Relaxed surfaces of Pd3Se8 (R-3)

Miller indices refer to the conventional cell with roughly a = 8.7 Å, c = 10.6 Å. A slab's termination, or an adsorbate's site, needn't be the most stable one. Unless it was free, the lattice is the bulk crystal's, which may come from another functional.

A (10-11) slab with NH3 added as an adsorbate (H3NPd6Se16), relaxed in r2SCAN with the first 11 atoms held:
26
Lattice="6.1893 0 0 -0.1778 6.1868 0 0 0 24.9495" pbc="T T F"
Se 0.302 0.334 5.686
Se 1.814 3.421 5.664
Pd 5.716 2.657 6.41
Pd 2.441 5.741 6.43
Se 3.309 1.945 6.868
Se 4.88 5.025 6.904
Se 0.132 1.966 8.982
Se 1.775 5.043 9.029
Pd 5.567 5.729 9.679
Se 3.347 0.229 10.328
Se 4.99 3.306 10.375
Se 0.334 0.357 12.027
Se 2.004 3.428 12.046
Pd 2.595 5.83 12.748
Pd 5.775 2.759 12.75
Se 3.349 2.067 13.438
Se 5.052 5.178 13.488
Se 0.352 2.191 15.124
Se 1.995 5.205 15.164
Pd 5.765 5.918 15.751
Se 3.544 0.415 16.406
Se 5.163 3.511 16.455
N 0.347 0.272 17.836
H 1.364 0.254 17.897
H 0.023 1.208 18.064
H 5.97 5.794 18.494

A (10-11) slab with NH3 added as an adsorbate (H3NPd6Se16), relaxed in r2SCAN with the first 11 atoms held:
26
Lattice="6.1893 0 0 -0.1778 6.1868 0 0 0 24.9495" pbc="T T F"
Se 5.266 3.708 5.865
Se 3.64 0.522 5.976
Pd 5.761 6.04 6.68
Se 2.006 5.32 7.146
Se 0.332 2.26 7.198
Se 3.339 2.05 9.012
Se 4.999 5.145 8.982
Pd 5.745 2.727 9.679
Pd 2.561 5.821 9.679
Se 1.961 3.405 10.346
Se 0.301 0.31 10.375
Se 4.996 3.296 12.062
Se 3.378 0.21 12.18
Pd 5.604 5.696 12.765
Se 0.167 1.904 13.364
Se 1.797 5.068 13.537
Se 3.193 1.963 15.33
Se 4.85 4.971 15.31
Pd 5.575 2.63 15.836
Pd 2.351 5.715 15.892
Se 0.056 0.299 16.637
Se 1.7 3.303 16.63
N 2.907 6.154 17.992
H 3.925 6.161 18.046
H 2.748 0.892 18.244
H 2.54 5.469 18.642
